Relaxed surfaces of BeSe (P63mc)

Miller indices refer to the conventional cell with roughly a = 3.6 Å, c = 6.0 Å. A slab's termination, or an adsorbate's site, needn't be the most stable one. Unless it was free, the lattice is the bulk crystal's, which may come from another functional.

A (11-20) slab (14 Be and 14 Se atoms), relaxed in r2SCAN+rVV10:
28
Lattice="5.9893 0 0 0 6.2856 0 0 0 24.787" pbc="T T F"
Se 5.219 2.044 6.842
Se 2.225 4.241 6.842
Be 3.181 2.407 7.368
Be 0.186 3.878 7.368
Be 5.946 1.077 8.697
Be 2.951 5.209 8.697
Se 2.209 1.039 8.753
Se 5.204 5.246 8.753
Be 2.963 2.093 10.589
Se 5.205 2.091 10.571
Se 2.21 4.195 10.571
Be 5.958 4.193 10.589
Se 2.206 1.044 12.393
Be 5.957 1.052 12.393
Be 2.962 5.233 12.393
Se 5.2 5.242 12.393
Be 2.963 2.093 14.198
Se 5.205 2.091 14.216
Se 2.21 4.195 14.216
Be 5.958 4.193 14.198
Se 2.209 1.039 16.034
Se 5.204 5.246 16.034
Be 5.946 1.077 16.09
Be 2.951 5.209 16.09
Be 3.181 2.407 17.419
Be 0.186 3.878 17.419
Se 5.219 2.044 17.945
Se 2.225 4.241 17.945

A (21-30) slab (18 Be and 18 Se atoms), relaxed in r2SCAN+rVV10:
36
Lattice="5.9893 0 0 0 9.6014 0 0 0 23.7989" pbc="T T F"
Se 2.227 7.575 6.844
Se 5.213 5.421 7.255
Be 0.2 7.31 7.427
Be 3.174 5.875 7.71
Se 2.238 1.413 8.007
Se 5.182 8.92 8.505
Be 2.889 8.956 8.459
Be 0.229 1.217 8.58
Se 2.205 4.781 9.321
Be 5.945 4.813 9.253
Be 2.942 2.679 9.656
Se 5.197 2.746 9.713
Se 2.201 8.229 10.5
Be 5.951 8.222 10.54
Be 2.951 6.17 10.922
Se 5.195 6.161 10.899
Se 2.201 2.057 11.69
Be 5.949 2.065 11.721
Se 5.196 0.001 12.109
Be 2.954 9.593 12.078
Se 2.2 5.498 12.9
Be 5.945 5.489 12.877
Be 2.956 3.437 13.259
Se 5.196 3.43 13.299
Se 2.202 8.913 14.086
Be 5.937 8.98 14.143
Be 2.95 6.846 14.546
Se 5.2 6.878 14.478
Be 3.224 0.841 15.219
Se 2.187 2.738 15.294
Be 5.883 2.703 15.34
Se 5.233 0.644 15.792
Be 0.18 5.784 16.089
Be 3.195 4.349 16.372
Se 2.219 6.238 16.544
Se 5.222 4.083 16.955
